Relaxed structures: amorphous Zn47In22Ga16Sn15 oxide

A learned potential made each cell by melting and quenching, and DFT then relaxed it at 0 K.

A cell of the glass, with its volume free (Ga7In9O56Sn6Zn20), relaxed in r2SCAN+rVV10:
98
Lattice="10.6924 0 0 0 10.6924 0 0 0 10.6924" pbc="T T T"
O 0.983 6.693 0.001
O 8.345 0.486 0.086
Ga 5.449 8.776 0.102
O 9.238 5.863 0.281
O 3.648 3.859 0.421
O 9.789 8.98 0.513
Ga 1.63 10.41 0.499
O 3.046 0.899 0.669
O 6.157 4.994 0.677
O 4.548 7.26 0.841
O 0.297 0.768 1.165
In 2.489 7.268 1.215
Zn 6.742 0.737 1.305
Sn 8.158 4.488 1.275
Zn 5.38 3.092 1.461
Zn 9.995 7.311 1.464
Zn 0.583 2.561 1.617
O 5.4 9.935 1.567
Ga 9.459 10.526 1.585
O 2.272 9.224 1.863
Ga 3.908 0.259 2.168
Zn 3.017 4.067 2.177
Sn 5.602 6.226 2.235
O 9.73 3.529 2.387
O 7.561 6.26 2.482
O 7.095 3.468 2.646
O 2.174 5.784 2.629
O 8.191 0.756 2.716
O 4.984 1.652 2.752
O 10.202 9.648 3.111
O 1.707 3.066 3.219
O 4.609 4.757 3.265
O 10.143 6.58 3.252
In 0.336 4.748 3.709
O 4.958 7.41 3.719
O 2.806 0.421 3.79
Sn 8.411 2.453 3.844
In 1.455 9.554 3.883
In 8.349 6.373 4.386
In 3.256 6.206 4.458
Zn 5.196 1.192 4.612
Ga 9.19 9.826 4.623
Ga 2.407 2.043 4.672
Zn 5.629 3.916 4.737
O 2.062 7.84 4.707
O 7.97 8.472 4.833
Zn 5.98 8.594 4.766
O 9.266 4.013 4.911
O 6.798 2.38 5.083
O 9.067 0.892 5.299
O 4.01 2.656 5.413
O 1.379 5.22 5.453
O 5.955 10.376 5.483
O 6.804 5.285 5.613
O 0.051 9.47 5.736
O 1.138 2.014 6.005
In 0.566 7.292 6.008
O 9.336 6.556 6.225
O 4.004 5.739 6.297
Zn 10.687 0.582 6.653
In 7.397 1.093 6.686
O 6.035 7.907 6.785
O 3.441 9.752 6.754
Zn 1.145 3.802 6.873
In 8.671 4.56 6.945
Zn 8.108 8.011 7
Sn 5.747 5.925 7.306
Zn 4.136 2.646 7.425
Sn 5.296 9.779 7.426
O 5.57 1.151 7.79
O 8.16 2.665 7.79
Ga 2.921 5.96 7.847
O 1.491 7.06 7.816
O 7.518 9.904 7.763
O 5.425 4.014 8.23
O 2.543 4.195 8.192
O 10.371 4.207 8.167
O 7.53 5.871 8.21
Zn 2.492 10.386 8.204
O 10.007 0.469 8.479
O 2.972 1.554 8.645
O 9.405 8.069 8.603
O 4.426 6.49 8.833
Zn 6.712 2.855 9.196
In 9.731 2.358 9.328
Zn 0.569 7.984 9.253
O 4.689 9.678 9.392
Sn 8.689 9.736 9.475
O 1.58 9.555 9.616
Zn 8.107 6.821 9.734
Zn 4.439 0.932 9.832
Zn 2.425 2.996 9.807
Zn 4.765 4.943 9.949
Zn 0.159 5.104 9.894
O 7.17 8.412 10.281
O 8.256 3.323 10.393
O 0.631 3.273 10.513
O 5.844 1.906 10.676

A cell of the glass, with its volume free (Ga7In9O58Sn7Zn20), relaxed in r2SCAN+rVV10:
101
Lattice="10.8027 0 0 0 10.8027 0 0 0 10.8027" pbc="T T T"
In 3.992 0.025 0.084
In 1.864 7.876 0.124
O 0.673 9.632 0.208
O 8.479 10.299 0.154
In 1.126 1.552 0.409
In 4.522 4.654 0.444
O 0.173 6.693 0.436
Sn 7.857 4.184 0.726
Zn 1.051 4.938 0.78
O 6.863 8.178 0.833
O 2.87 5.87 0.956
Zn 5.024 8.425 1.32
Zn 8.553 1.001 1.446
O 2.442 0.4 1.553
O 1.215 3.232 1.653
O 4.324 2.95 1.767
O 6.254 5.018 1.796
O 10.487 0.775 1.89
O 7.421 2.485 1.901
O 9.335 4.747 1.928
Zn 8.206 9.016 1.931
O 4.865 10.252 2.025
Ga 0.648 9.697 2.112
Zn 9.973 6.616 2.197
O 2.107 8.349 2.183
O 10.005 8.552 2.575
O 4.775 7.24 2.832
Zn 2.701 3.354 2.889
Sn 5.896 2.995 3.032
O 0.802 5.687 3.028
Sn 2.628 6.553 2.961
Zn 10.643 3.922 3.062
Sn 3.528 0.42 3.219
O 8.301 10.65 3.232
O 8.053 7.117 3.361
Sn 6.389 6.099 3.542
O 3.549 4.9 3.716
O 1.069 10.317 3.845
O 5.223 1.367 4.003
In 10.18 0.718 4.055
O 2.637 1.952 4.221
Zn 6.781 0.015 4.384
O 6.507 4.286 4.372
Zn 4.718 8.415 4.449
Zn 9.35 8.053 4.512
O 10.505 2.833 4.637
O 3.487 9.926 4.719
O 2.841 7.389 4.841
Ga 1.787 9.039 5.037
O 5.601 6.782 5.341
O 0.228 8.111 5.438
O 7.342 1.544 5.486
Zn 3.944 2.233 5.587
O 5.987 9.503 5.565
In 3.692 5.549 5.713
O 10.081 0.549 6.189
Zn 8.888 2.243 6.199
Ga 0.68 3.386 6.165
O 8.418 8.283 6.205
O 1.673 4.912 6.404
O 4.495 3.771 6.53
Zn 4.099 9.999 6.683
Sn 6.582 7.866 6.858
O 2.031 9.569 6.92
Zn 8.868 9.978 7.001
O 4.555 1.042 7.096
Ga 6.418 1.294 7.07
O 1.737 2.207 7.148
O 9.808 3.555 7.219
Zn 8.728 5.249 7.384
O 6.942 5.812 7.518
In 0.567 7.884 7.451
In 0.913 0.381 7.7
O 4.839 8.553 7.703
O 4.026 5.958 7.754
O 6.781 2.909 7.921
O 10.232 6.262 7.913
O 7.602 0.222 8
Sn 5.511 4.487 8.203
Zn 3.41 2.103 8.383
O 10.349 9.512 8.352
In 2.107 5.001 8.454
O 7.3 8.262 8.794
O 2.071 7.171 8.908
Ga 4.053 7.482 8.951
Zn 10.03 2.976 9.12
O 3.718 3.826 9.298
O 10.689 1.134 9.485
O 2.551 0.921 9.636
Zn 6.991 9.992 9.604
Zn 6.912 2.057 9.742
O 0.611 4.264 9.718
Zn 10.07 6.011 9.755
O 5.746 0.583 10.029
O 5.246 6.357 9.959
Ga 10.033 10.223 10.033
O 6.196 3.88 10.219
Ga 6.969 7.074 10.162
O 8.246 5.762 10.303
O 8.67 2.687 10.431
O 3.813 8.688 10.49

A cell of the glass, with its volume free (Ga6In10O56Sn6Zn20), relaxed in r2SCAN+rVV10:
98
Lattice="10.688 0 0 0 10.688 0 0 0 10.688" pbc="T T T"
O 9.636 0.606 0.07
Zn 0.667 1.64 0.135
O 4.339 1.543 0.232
O 8.977 5.304 0.2
O 9.629 8.09 0.207
O 7.048 2.287 0.415
O 1.434 6.417 0.361
Zn 3.158 0.026 0.479
Zn 5.623 8.882 0.602
O 1.262 3.29 0.897
Sn 8.069 7.003 1.107
Zn 7.903 3.899 1.197
O 6.513 5.452 1.157
In 0.23 9.536 1.169
In 8.03 0.516 1.446
O 1.61 0.606 1.624
Zn 5.414 2.11 1.687
O 3.345 5.27 1.714
O 4.188 9.61 1.746
O 6.9 8.44 2.04
Zn 1.854 6.379 2.351
O 9.074 3.116 2.496
O 1.365 8.22 2.451
Zn 0.411 3.387 2.632
O 9.456 10.062 2.569
In 5.122 5.171 2.682
O 6.393 0.687 2.831
O 8.636 6.695 2.996
O 5.553 3.259 3.172
Ga 2.309 0.958 3.281
Ga 5.058 10.112 3.27
O 0.912 5.117 3.534
O 1.792 2.575 3.973
In 7.26 8.048 4.064
O 3.897 0.629 4.195
O 5.781 6.314 4.226
Ga 1.611 8.54 4.247
O 10.173 1.565 4.262
Ga 8.862 2.857 4.326
O 1.398 10.375 4.313
In 10.029 6.204 4.383
Zn 5.972 1.953 4.493
Sn 9.955 10.262 4.527
O 5.418 9.017 4.71
O 2.621 7.19 4.914
O 10.528 8.316 4.93
O 8.085 9.802 4.934
Zn 1.863 4.219 5.079
O 8.853 4.54 5.078
Zn 4.504 7.403 5.249
Zn 7.094 5.342 5.338
O 7.739 2.016 5.501
Ga 0.821 1.693 5.643
O 8.005 7.049 5.827
O 5.65 0.96 6.144
O 5.999 4.044 6.187
O 0.425 3.379 6.29
O 0.213 6.118 6.299
O 10.621 0.215 6.427
Sn 3.809 0.415 6.468
O 2.428 1.747 6.687
O 2.947 4.542 6.698
In 7.303 10.375 6.678
Zn 9.733 7.712 6.854
Zn 9.748 4.596 6.975
In 2.13 6.533 6.976
O 2.826 9.425 6.975
Ga 7.055 2.701 7.144
O 4.292 6.799 7.173
Sn 4.735 4.638 7.677
O 6.524 8.8 7.73
Zn 7.286 7.052 7.755
Zn 1.457 3.062 7.958
O 8.61 3.36 8.094
O 9.409 9.222 8.066
O 7.524 1.044 8.239
O 9.072 6.184 8.209
In 4.518 8.675 8.217
In 0.799 9.986 8.173
O 5.564 2.839 8.378
O 4.531 0.101 8.493
O 6.353 5.529 8.542
O 1.246 7.684 8.489
O 0.61 1.465 8.862
Zn 9.315 1.561 8.923
O 1.155 4.664 9.017
Zn 8.005 4.781 9.256
Zn 8.162 9.128 9.541
Sn 5.863 1.238 9.59
O 4.001 4.905 9.593
In 10.515 6.429 9.68
O 4.296 7.853 10.115
Zn 5.465 6.18 10.236
O 7.036 7.574 10.154
Zn 2.383 7.905 10.204
O 1.686 9.73 10.2
O 6.809 10.317 10.519
Sn 2.362 4.644 10.668

A cell of the glass, with its volume free (Ga7In9O58Sn7Zn20), relaxed in r2SCAN+rVV10:
101
Lattice="10.798 0 0 0 10.798 0 0 0 10.798" pbc="T T T"
O 0.497 3.053 0.059
O 8.933 7.773 0.051
Ga 7.102 5.294 0.208
In 4.253 7.996 0.165
O 0.76 5.902 0.325
Ga 10.768 7.781 0.344
O 2.722 9.422 0.281
Sn 10.671 1.154 0.548
O 4.284 1.575 0.458
In 8.092 9.677 0.538
O 5.729 4.122 0.582
O 0.007 9.92 0.861
O 3.579 6.275 1.144
Sn 10.353 4.411 1.203
Zn 5.014 0.048 1.311
O 6.643 6.523 1.474
In 2.738 2.634 1.597
O 6.879 0.284 1.765
O 1.014 7.847 1.924
O 9.781 2.561 1.975
Ga 1.928 6.208 1.991
O 1.331 1.062 2.064
Zn 5.189 5.348 2.085
Sn 1.738 9.768 2.059
Zn 7.824 1.98 2.291
O 1.397 4.332 2.389
O 8.509 8.743 2.555
O 9.715 5.586 2.669
O 3.708 9.973 2.683
Zn 8.085 6.777 2.771
O 7.06 3.469 3.204
O 3.666 2.372 3.426
Zn 7.465 10.166 3.393
Zn 10.552 1.585 3.492
O 8.809 0.868 3.704
O 4.826 5.036 3.856
O 2.216 6.481 3.859
Zn 9.868 8.712 3.955
O 0.911 9.587 3.999
Zn 5.416 3.144 4.146
In 0.432 5.145 4.239
Ga 4.173 9.905 4.479
O 7.563 6.661 4.666
O 5.995 9.899 4.66
Zn 7.881 3.761 4.912
Ga 3.517 5.624 4.895
O 10.526 7.074 4.974
O 0.792 1.76 5.092
Zn 1.574 7.937 5.104
Sn 2.753 2.396 5.216
O 3.597 8.388 5.345
O 8.633 9.561 5.35
O 9.788 4.1 5.37
O 2.152 4.336 5.395
O 3.18 0.373 5.498
Zn 8.098 0.734 5.502
Zn 1.205 10.66 5.624
O 6.938 2.199 5.735
In 6.895 8.302 5.696
O 4.509 3.032 6.005
In 9.031 6.14 6.129
Zn 10.289 2.472 6.442
O 4.333 5.903 6.603
O 7.546 4.706 6.834
O 1.855 7.194 6.894
O 9.265 0.896 7.067
Ga 6.005 2.507 7.309
Sn 3.698 7.772 7.333
O 8.397 7.823 7.266
In 9.501 9.591 7.33
O 0.733 9.885 7.262
O 2.379 2.177 7.445
Zn 3.398 4.238 7.364
O 5.699 8.194 7.418
Zn 3.566 0.614 7.465
Zn 5.925 5.514 7.704
O 5.376 0.888 8.01
O 9.768 5.813 8.181
O 10.263 3.046 8.297
Zn 0.781 6.443 8.259
O 3.544 9.625 8.292
O 4.995 3.725 8.485
O 1.851 4.771 8.455
Sn 8.61 4.228 8.63
O 7.374 2.667 8.722
In 5.899 9.837 8.717
Zn 8.479 1.111 8.873
O 7.985 9.928 8.961
Sn 1.358 2.891 9.054
Zn 8.524 7.257 9.08
O 7.121 5.804 9.218
O 3.801 6.926 9.235
In 1.642 9.767 9.23
O 0.512 8.059 9.394
O 1.127 0.931 9.71
Zn 2.699 5.529 10.12
Ga 4.797 3.05 10.228
O 2.971 3.596 10.479
O 8.767 4.469 10.722
O 8.835 0.858 10.757
O 5.792 9.346 10.77

A cell of the glass, with its volume free (Ga7In9O56Sn6Zn20), relaxed in r2SCAN+rVV10:
98
Lattice="10.781 0 0 0 10.781 0 0 0 10.781" pbc="T T T"
O 3.928 1.61 0.004
O 5.262 7.306 0.029
O 8.29 7.823 0.059
In 7.487 0.72 0.174
In 8.08 4.667 0.163
O 1.146 0.633 0.251
In 10.505 7.281 0.485
Zn 10.438 1.93 0.643
O 6.05 9.882 0.568
Zn 1.961 4.79 0.658
O 8.526 2.783 0.829
O 3.119 9.386 1.034
O 1.787 6.674 1.213
Zn 3.58 7.416 1.181
O 10.479 9.306 1.231
Sn 6.704 7.855 1.36
In 4.443 0.26 1.55
O 4.75 4.45 1.716
O 7.209 5.825 1.68
Zn 1.396 10.132 1.767
O 7.406 0.892 2.292
O 1.938 3.902 2.402
O 10.141 6.977 2.535
O 10.446 1.833 2.621
O 5.063 7.153 2.702
Ga 3.671 3.426 2.839
Sn 8.427 2.588 2.87
O 7.63 8.598 2.888
Zn 9.579 8.861 2.87
O 3.867 1.645 3.023
Zn 1.223 6.542 3.019
O 9.574 4.268 3.159
Sn 5.942 5.26 3.216
O 5.053 10.085 3.355
O 6.741 3.441 3.626
Ga 0.519 3.62 3.579
O 1.151 10.136 3.639
In 7.078 10.335 3.96
In 9.439 6.067 4.248
O 2.415 7.515 4.214
In 4.278 8.445 4.248
O 4.205 4.608 4.317
O 9.198 10.183 4.272
Sn 10.64 0.794 4.417
O 0.815 5.278 4.533
O 7.35 6.037 4.607
Zn 4.17 0.819 4.801
O 8.82 1.96 4.757
O 0.865 2.411 4.956
O 10.336 7.867 5.125
Ga 1.31 8.841 5.088
Zn 2.629 5.666 5.157
Zn 7.101 2.522 5.436
O 6.146 0.71 5.51
O 3.315 9.93 5.568
O 5.006 7.345 5.811
O 7.461 8.861 5.801
Ga 6.803 7.143 6.005
O 3.495 2.111 6.05
O 0.433 10.355 6.092
Zn 4.502 3.709 6.179
Sn 9.389 9.353 6.233
Zn 1.759 2.196 6.666
O 1.897 8.109 6.842
O 6.228 3.351 6.86
O 3.476 5.357 6.916
O 8.748 0.262 7.176
Zn 3.824 7.235 7.316
Ga 2.758 9.761 7.294
In 6.695 0.157 7.435
O 7.279 6.261 7.564
O 9.654 8.18 7.831
Zn 7.32 4.355 8
Zn 0.586 7.287 8.04
O 0.67 2.309 8.221
O 0.935 5.341 8.175
Zn 9.545 1.615 8.256
O 6.596 9.153 8.429
Ga 2.69 4.799 8.488
O 8.979 3.496 8.603
O 3.77 8.675 8.58
O 2.307 0.054 8.673
O 3.345 3.073 8.67
In 7.964 7.697 8.851
Ga 10.622 4.165 9.102
O 6.465 1.256 9.203
Zn 5.143 2.617 9.485
Sn 2.157 1.791 9.726
O 0.755 8.373 9.715
O 6.339 4.278 9.808
Zn 5.253 9.044 9.754
Zn 2.442 9.275 9.986
O 9.365 0.694 10.06
O 3.204 5.498 10.081
O 9.815 5.55 10.242
Zn 10.544 10.014 10.16
O 0.883 3.378 10.542
Zn 4.999 5.303 10.727

A cell of the glass, with its volume free (Ga7In9O55Sn6Zn19), relaxed in r2SCAN+rVV10:
96
Lattice="10.5709 0 0 0 10.5709 0 0 0 10.5709" pbc="T T T"
O 6.688 1.334 0.189
O 2.866 5.347 0.232
O 5.803 4.221 0.638
O 4.949 7.074 0.621
Zn 0.93 10.318 0.55
Zn 1.082 5.005 0.654
In 8.199 10.442 0.683
Sn 10.167 2.498 0.986
Zn 7.746 4.885 1.023
Zn 10.495 7.831 1.018
Ga 5.52 2.472 1.115
O 1.873 8.495 1.146
O 3.851 1.657 1.369
O 10.208 6.041 1.378
Zn 5.362 8.808 1.466
O 9.951 9.57 1.657
In 4.447 5.418 1.757
O 0.918 1.157 1.983
O 7.136 9.203 2.016
O 0.557 3.769 2.26
O 8.758 1.412 2.428
Zn 2.324 2.594 2.364
O 8.417 4.373 2.747
O 4.076 9.499 2.817
O 5.75 2.512 3.008
O 3.247 4.247 2.958
Sn 2.388 8.419 3.07
Sn 10.147 5.344 3.287
O 3.647 6.903 3.271
Sn 10.256 0.173 3.363
O 5.986 5.576 3.392
In 4.499 0.772 3.599
Ga 7.411 1.981 3.669
O 0.944 6.985 3.674
Ga 7.4 9.328 3.829
O 1.29 9.685 4.146
O 2.775 2.023 4.246
Zn 2.27 5.504 4.184
O 6.608 0.384 4.262
Ga 7.492 4.899 4.336
O 9.157 9.367 4.391
Zn 4.207 3.509 4.533
O 8.869 6.255 4.645
Sn 5.031 6.664 4.773
O 10.468 1.448 4.918
O 7.838 3.154 5.015
O 0.603 4.637 5.001
O 6.444 8.224 4.981
Zn 10.288 7.903 5.223
Zn 1.892 0.42 5.422
Zn 1.236 2.895 5.394
O 3.867 0.038 5.519
O 3.719 5.246 5.496
O 6.506 5.544 5.946
O 4.098 7.805 6.089
Zn 9.044 2.14 6.155
O 5.093 2.91 6.171
Zn 5.209 9.376 6.186
Zn 7.561 7.15 6.313
O 0.973 7.306 6.616
O 1.951 1.795 6.908
Zn 0.231 5.407 6.938
In 3.986 1.423 7.098
O 8.906 8.269 7.075
Ga 5.776 4.314 7.15
In 3.04 6.407 7.247
O 7.969 0.963 7.269
O 0.026 10.378 7.53
O 9.98 3.035 7.624
Ga 8.802 10.01 7.719
O 1.864 4.779 7.801
O 5.434 10.541 7.764
O 9.139 5.669 7.986
O 6.552 7.423 8.188
In 1.1 8.75 8.24
O 7.045 3.551 8.28
O 4.638 5.183 8.35
In 0.637 1.588 8.6
In 6.556 1.551 8.697
Ga 8.812 3.992 8.697
O 2.882 7.887 8.676
Sn 8.514 7.36 8.995
Zn 5.81 9.027 8.991
O 4.261 2.182 9.077
In 3.044 3.934 9.283
O 7.904 9.465 9.366
O 1.9 0.06 9.503
Zn 5.788 6.128 9.648
O 10.308 7.975 9.647
O 1.182 3.04 10.204
Zn 3.625 0.601 10.279
O 9.794 0.982 10.265
O 7.597 6.356 10.421
O 4.656 9.567 10.388
O 8.934 3.7 10.52
Zn 3.31 7.881 10.488
